Relaxed structures: Pm-3m LaPd3(110) on Im-3m Na(110)

3 cells of LaPd3(110) on 6 of Na(110), with [1-1-1] along [1-1-1]; the film is strained by +0.0% and +0.0% in the plane and +0.2% along its normal. The learned potential PET-MAD placed the film on the substrate, for up to three pairs of terminations. DFT then relaxed up to 6 Å on each side of the interface, with the rest of the substrate held and the rest of the film rigid, and the same atoms of each slab alone.

The interface (12 La, 24 Na and 36 Pd atoms), relaxed in r2SCAN+rVV10:
72
Lattice="-7.2458 0 0 0 -10.2471 0 0 0 34.56" pbc="T T F"
Na -6.037 -8.541 6.712
Na -2.414 -8.541 6.712
Na -7.245 -5.125 6.712
Na -3.622 -5.125 6.712
Na -4.829 -1.709 6.712
Na -1.206 -1.709 6.712
Na -4.83 -6.837 9.668
Na -1.207 -6.837 9.668
Na -6.037 -3.421 9.668
Na -2.414 -3.421 9.668
Na -7.245 -0.005 9.668
Na -3.622 -0.005 9.668
Na -5.872 -8.7 12.45
Na -7.204 -5.156 12.44
Na -1.4 -1.592 12.447
Na -2.206 -8.403 12.632
Na -5.068 -1.872 12.679
Na -3.577 -5.123 12.763
Na -5.906 -6.864 15.316
Na -1.136 -3.448 15.316
Na -3.542 -0.027 15.303
Na -2.277 -6.866 16.014
Na -4.747 -3.477 16.021
Na -7.147 -0.048 15.963
Pd -2.203 -9.373 17.673
Pd -7.227 -7.815 17.681
Pd -4.619 -5.961 17.688
Pd -2.409 -4.396 17.687
Pd -7.047 -2.54 17.683
Pd -4.829 -0.984 17.674
La -2.312 -1.758 18.848
La -4.72 -8.597 18.853
La -7.138 -5.178 18.854
Pd -2.303 -6.889 19.016
Pd -4.726 -3.47 19.018
Pd -7.138 -0.055 19.009
Pd -2.326 -9.465 20.495
Pd -7.117 -7.724 20.497
Pd -4.742 -6.05 20.499
Pd -2.288 -4.307 20.498
Pd -7.16 -2.633 20.498
Pd -4.704 -0.893 20.494
Pd -4.721 -8.596 21.92
La -2.307 -6.886 21.922
Pd -7.138 -5.178 21.921
La -4.724 -3.471 21.923
Pd -2.308 -1.762 21.921
La -7.139 -0.056 21.92
Pd -2.303 -9.447 23.403
Pd -7.138 -7.74 23.399
Pd -4.718 -6.031 23.403
Pd -2.308 -4.324 23.399
Pd -7.134 -2.615 23.403
Pd -4.723 -0.908 23.399
La -4.729 -8.594 24.847
La -7.145 -5.178 24.847
La -2.314 -1.762 24.847
Pd -2.308 -6.891 24.952
Pd -4.723 -3.475 24.952
Pd -7.139 -0.059 24.952
Pd -2.268 -9.422 26.426
Pd -7.174 -7.767 26.416
Pd -4.684 -6.006 26.426
Pd -2.344 -4.351 26.416
Pd -7.099 -2.59 26.426
Pd -4.759 -0.935 26.416
Pd -4.724 -8.595 27.614
Pd -7.14 -5.179 27.614
Pd -2.309 -1.763 27.614
La -2.304 -6.883 27.86
La -4.719 -3.467 27.86
La -7.135 -0.052 27.86

The strained slab of Pm-3m LaPd3(110) alone (12 La and 36 Pd atoms), relaxed in r2SCAN+rVV10:
48
Lattice="-7.2458 0 0 0 -10.2471 0 0 0 24" pbc="T T F"
Pd -2.227 -9.388 6.937
Pd -7.219 -7.806 6.936
Pd -4.643 -5.972 6.937
Pd -2.389 -4.39 6.936
Pd -7.058 -2.557 6.937
Pd -4.804 -0.975 6.936
La -4.724 -8.596 8.017
La -7.14 -5.18 8.017
La -2.309 -1.764 8.017
Pd -2.308 -6.889 8.211
Pd -4.723 -3.473 8.211
Pd -7.139 -0.058 8.211
Pd -2.332 -9.471 9.689
Pd -7.116 -7.721 9.688
Pd -4.747 -6.055 9.689
Pd -2.285 -4.305 9.688
Pd -7.162 -2.639 9.689
Pd -4.7 -0.889 9.688
Pd -4.723 -8.596 11.104
La -2.309 -6.888 11.092
Pd -7.139 -5.18 11.104
La -4.725 -3.472 11.092
Pd -2.308 -1.764 11.104
La -7.14 -0.056 11.092
Pd -2.305 -9.448 12.588
Pd -7.14 -7.741 12.584
Pd -4.72 -6.032 12.588
Pd -2.31 -4.325 12.584
Pd -7.135 -2.616 12.588
Pd -4.725 -0.909 12.584
La -4.731 -8.595 14.033
La -7.146 -5.179 14.033
La -2.316 -1.763 14.033
Pd -2.31 -6.892 14.137
Pd -4.725 -3.476 14.137
Pd -7.14 -0.06 14.137
Pd -2.27 -9.423 15.611
Pd -7.176 -7.768 15.601
Pd -4.685 -6.007 15.611
Pd -2.345 -4.352 15.601
Pd -7.101 -2.591 15.611
Pd -4.761 -0.936 15.601
Pd -4.726 -8.596 16.799
Pd -7.141 -5.18 16.799
Pd -2.311 -1.764 16.799
La -2.306 -6.884 17.045
La -4.721 -3.468 17.045
La -7.136 -0.053 17.045

The interface (12 La, 24 Na and 36 Pd atoms), relaxed in r2SCAN+rVV10:
72
Lattice="-7.2458 0 0 0 -10.2471 0 0 0 34.56" pbc="T T F"
Na -6.037 -8.541 6.518
Na -2.414 -8.541 6.518
Na -7.245 -5.125 6.518
Na -3.622 -5.125 6.518
Na -4.829 -1.709 6.518
Na -1.206 -1.709 6.518
Na -4.83 -6.837 9.473
Na -1.207 -6.837 9.473
Na -6.037 -3.421 9.473
Na -2.414 -3.421 9.473
Na -7.245 -0.005 9.473
Na -3.622 -0.005 9.473
Na -6.286 -8.299 12.222
Na -7.135 -4.862 12.331
Na -4.858 -1.713 12.264
Na -3.543 -5.318 12.373
Na -2.693 -8.719 12.46
Na -1.212 -1.626 12.451
Na -6.057 -10.191 14.913
Na -1.142 -6.753 14.901
Na -3.434 -3.241 14.963
Na -4.96 -6.885 15.656
Na -0.081 -3.465 15.734
Na -2.612 -0.033 15.778
Pd -7.149 -8.415 16.899
Pd -2.305 -5.011 16.894
Pd -4.776 -1.602 16.897
Pd -4.846 -9.35 18.099
La -2.472 -7.659 18.143
Pd -0.003 -5.932 18.098
La -4.879 -4.263 18.137
Pd -2.443 -2.514 18.092
La -0.066 -0.835 18.148
Pd -2.485 -10.235 19.557
Pd -4.895 -6.825 19.562
Pd -0.068 -3.409 19.554
Pd -0.083 -8.536 19.658
Pd -2.495 -5.119 19.655
Pd -4.914 -1.709 19.655
La -4.878 -9.375 21.085
Pd -2.477 -7.671 21.061
La -0.046 -5.956 21.085
Pd -4.892 -4.256 21.059
La -2.463 -2.541 21.083
Pd -0.063 -0.842 21.062
Pd -2.466 -10.225 22.548
Pd -0.052 -8.518 22.549
Pd -4.881 -6.809 22.548
Pd -2.467 -5.103 22.549
Pd -0.051 -3.393 22.548
Pd -4.883 -1.687 22.549
La -2.465 -7.662 23.995
La -4.88 -4.247 23.995
La -0.05 -0.831 23.995
Pd -4.897 -9.382 24.075
Pd -0.066 -5.966 24.075
Pd -2.482 -2.551 24.075
Pd -4.936 -6.846 25.434
Pd -0.105 -3.431 25.434
Pd -2.52 -0.015 25.434
Pd -0.005 -8.485 25.537
Pd -2.42 -5.069 25.537
Pd -4.835 -1.653 25.537
Pd -2.393 -7.614 26.793
Pd -4.808 -4.198 26.793
Pd -7.224 -0.782 26.793
La -4.867 -9.361 27.149
La -0.037 -5.945 27.149
La -2.452 -2.529 27.149
Pd -2.047 -9.932 28.075
Pd -4.462 -6.516 28.075
Pd -6.878 -3.101 28.075

The strained slab of Pm-3m LaPd3(110) alone (12 La and 36 Pd atoms), relaxed in r2SCAN+rVV10:
48
Lattice="-7.2458 0 0 0 -10.2471 0 0 0 25.6" pbc="T T F"
Pd -6.938 -8.229 7.291
Pd -2.113 -4.824 7.288
Pd -4.512 -1.409 7.291
La -2.452 -7.64 8.202
La -4.868 -4.226 8.201
La -0.031 -0.812 8.201
Pd -4.794 -9.289 8.517
Pd -7.218 -5.872 8.533
Pd -2.377 -2.465 8.534
Pd -2.405 -10.177 9.794
Pd -4.824 -6.76 9.794
Pd -7.232 -3.341 9.802
Pd -0.073 -8.528 9.906
Pd -2.489 -5.112 9.907
Pd -4.9 -1.695 9.907
Pd -2.461 -7.65 11.257
Pd -4.875 -4.235 11.259
Pd -0.043 -0.819 11.258
La -4.861 -9.351 11.359
La -0.032 -5.937 11.36
La -2.446 -2.521 11.361
Pd -2.45 -10.204 12.796
Pd -0.037 -8.497 12.797
Pd -4.866 -6.788 12.796
Pd -2.452 -5.082 12.797
Pd -0.035 -3.372 12.796
Pd -4.867 -1.666 12.797
La -2.45 -7.641 14.243
La -4.865 -4.226 14.243
La -0.034 -0.81 14.243
Pd -4.881 -9.361 14.323
Pd -0.051 -5.945 14.323
Pd -2.466 -2.53 14.323
Pd -2.505 -10.241 15.682
Pd -4.92 -6.825 15.682
Pd -0.09 -3.41 15.682
Pd -7.236 -8.464 15.785
Pd -2.405 -5.048 15.785
Pd -4.82 -1.632 15.785
Pd -2.378 -7.593 17.041
Pd -4.793 -4.177 17.041
Pd -7.208 -0.761 17.041
La -4.852 -9.339 17.397
La -0.021 -5.924 17.397
La -2.437 -2.508 17.397
Pd -2.032 -9.911 18.323
Pd -4.447 -6.495 18.323
Pd -6.862 -3.08 18.323

The interface (12 La, 24 Na and 36 Pd atoms), relaxed in r2SCAN+rVV10:
72
Lattice="-7.2458 0 0 0 -10.2471 0 0 0 35.84" pbc="T T F"
Na -6.037 -8.541 6.953
Na -2.414 -8.541 6.953
Na -7.245 -5.125 6.953
Na -3.622 -5.125 6.953
Na -4.829 -1.709 6.953
Na -1.206 -1.709 6.953
Na -4.83 -6.837 9.908
Na -1.207 -6.837 9.908
Na -6.037 -3.421 9.908
Na -2.414 -3.421 9.908
Na -7.245 -0.005 9.908
Na -3.622 -0.005 9.908
Na -2.416 -8.565 12.566
Na -4.054 -4.814 12.642
Na -0.822 -2.013 12.645
Na -6.044 -8.524 12.916
Na -0.558 -5.524 13.189
Na -4.326 -1.298 13.305
Na -3.786 -6.921 15.25
Na -1.011 -10.171 15.27
Na -6.087 -3.474 15.299
Na -2.613 -3.243 16.853
Na -4.999 -10.082 16.965
Na -0.246 -6.673 16.96
La -1.474 -10.063 18.878
La -3.891 -6.63 18.876
La -6.304 -3.22 18.878
Pd -6.292 -8.373 18.967
Pd -1.476 -4.93 18.971
Pd -3.865 -1.562 18.977
Pd -3.871 -9.211 20.231
Pd -1.479 -7.509 20.23
Pd -6.296 -5.794 20.233
Pd -1.453 -2.375 20.248
Pd -6.302 -0.68 20.24
Pd -3.898 -4.101 20.252
Pd -1.468 -10.066 21.734
Pd -3.884 -6.656 21.733
Pd -6.299 -3.238 21.738
La -6.299 -8.359 21.848
La -1.468 -4.947 21.852
La -3.883 -1.527 21.855
Pd -3.869 -9.204 23.238
Pd -1.485 -7.517 23.237
Pd -6.284 -5.79 23.238
Pd -3.9 -4.101 23.24
Pd -1.454 -2.374 23.241
Pd -6.316 -0.684 23.238
Pd -6.299 -8.361 24.729
Pd -1.469 -4.946 24.729
Pd -3.884 -1.53 24.729
La -1.47 -10.068 24.783
La -3.885 -6.652 24.783
La -6.3 -3.236 24.783
Pd -3.923 -9.241 26.144
Pd -1.426 -7.477 26.143
Pd -6.338 -5.826 26.144
Pd -3.841 -4.062 26.143
Pd -1.508 -2.41 26.144
Pd -6.256 -0.646 26.143
Pd -1.465 -10.069 27.653
Pd -3.881 -6.654 27.653
Pd -6.296 -3.238 27.653
La -6.299 -8.361 27.847
La -1.468 -4.945 27.847
La -3.883 -1.53 27.847
Pd -3.797 -9.158 28.901
Pd -1.548 -7.566 28.899
Pd -6.212 -5.743 28.901
Pd -3.964 -4.15 28.899
Pd -1.381 -2.327 28.901
Pd -6.379 -0.734 28.899

The strained slab of Pm-3m LaPd3(110) alone (12 La and 36 Pd atoms), relaxed in r2SCAN+rVV10:
48
Lattice="-7.2458 0 0 0 -10.2471 0 0 0 24" pbc="T T F"
La -1.468 -10.069 6.995
La -3.882 -6.655 6.996
La -6.304 -3.239 6.995
Pd -6.3 -8.362 7.158
Pd -1.468 -4.942 7.156
Pd -3.886 -1.533 7.159
Pd -3.863 -9.203 8.374
Pd -1.491 -7.521 8.373
Pd -6.278 -5.787 8.371
Pd -3.908 -4.106 8.37
Pd -1.447 -2.368 8.374
Pd -6.322 -0.689 8.375
Pd -1.471 -10.069 9.869
Pd -3.885 -6.654 9.868
Pd -6.301 -3.238 9.868
La -6.301 -8.363 9.985
La -1.471 -4.946 9.986
La -3.888 -1.531 9.984
Pd -3.874 -9.204 11.384
Pd -1.486 -7.52 11.383
Pd -6.29 -5.788 11.383
Pd -3.902 -4.104 11.384
Pd -1.46 -2.372 11.383
Pd -6.317 -0.689 11.384
La -1.476 -10.07 12.923
Pd -6.306 -8.363 12.869
La -3.892 -6.654 12.923
Pd -1.476 -4.947 12.869
La -6.307 -3.238 12.923
Pd -3.891 -1.532 12.869
Pd -3.93 -9.243 14.284
Pd -1.433 -7.479 14.283
Pd -6.345 -5.827 14.284
Pd -3.848 -4.063 14.283
Pd -1.514 -2.412 14.284
Pd -6.263 -0.648 14.283
Pd -1.472 -10.071 15.793
Pd -3.887 -6.655 15.793
Pd -6.303 -3.24 15.793
La -6.305 -8.363 15.987
La -1.475 -4.947 15.987
La -3.89 -1.531 15.987
Pd -3.803 -9.16 17.041
Pd -1.555 -7.567 17.039
Pd -6.219 -5.744 17.041
Pd -3.971 -4.152 17.039
Pd -1.388 -2.329 17.041
Pd -6.386 -0.736 17.039
